Relaxed crystal structures

Mn2Fe3Al4 (P-31m), no spin, relaxed in r2SCAN:
{"group": "P-31m", "cell": {"a": 6.976, "c": 4.907}, "sites": [["Mn", "1a", 0, 0, 0], ["Mn", "1b", 0, 0, 0.5], ["Mn", "2c", "1/3", "2/3", 0], ["Fe", "6k", 0.3247, 0, 0.3322], ["Al", "2d", "1/3", "2/3", 0.5], ["Al", "6k", 0.3356, 0, 0.8299]]}

Mn2Fe3Al4 (P-3m1), no spin, relaxed in r2SCAN:
{"group": "P-3m1", "cell": {"a": 4.031, "c": 7.408}, "sites": [["Mn", "2d", "1/3", "2/3", 0.2401], ["Fe", "1a", 0, 0, 0], ["Fe", "2d", "1/3", "2/3", 0.5448], ["Al", "2c", 0, 0, 0.3242], ["Al", "2d", "1/3", "2/3", 0.895]]}
